Relaxed point defects in Sr2EuBiO6 (P21/c)

Each is one defect in a periodic cell, named by the atoms that it adds and removes. Nearby atoms may have rearranged, and its site needn't be the most stable one. Unless it was free, the lattice is the bulk crystal's, which may come from another functional.

One interstitial He atom (Bi2Eu2HeO12Sr4, net moment 12 μB), relaxed in r2SCAN with the lattice free:
21
Lattice="5.9379 0.0126 -0.0245 11.8886 6.173 -0.0552 -0.0259 -0.0088 8.4641" pbc="T T T"
O 10.622 4.302 0.269
O 4.119 1.373 0.403
O 8.325 3.488 1.887
Sr 15.11 5.779 1.947
Sr 5.855 2.812 1.997
O 0.42 0.141 2.136
He 8.104 1.449 2.586
O 10.727 4.393 3.679
O 4.227 1.191 3.803
Eu 8.891 3.091 4.141
Bi 11.872 6.157 4.134
O 13.559 4.958 4.523
O 7.047 1.743 4.655
O 17.221 5.915 6.123
Sr 2.888 0.295 6.241
Sr 11.925 3.383 6.248
O 9.46 2.835 6.335
O 13.707 4.848 7.809
O 7.183 1.902 8.021
Eu 0.007 -0.004 8.388
Bi 8.885 3.1 8.35
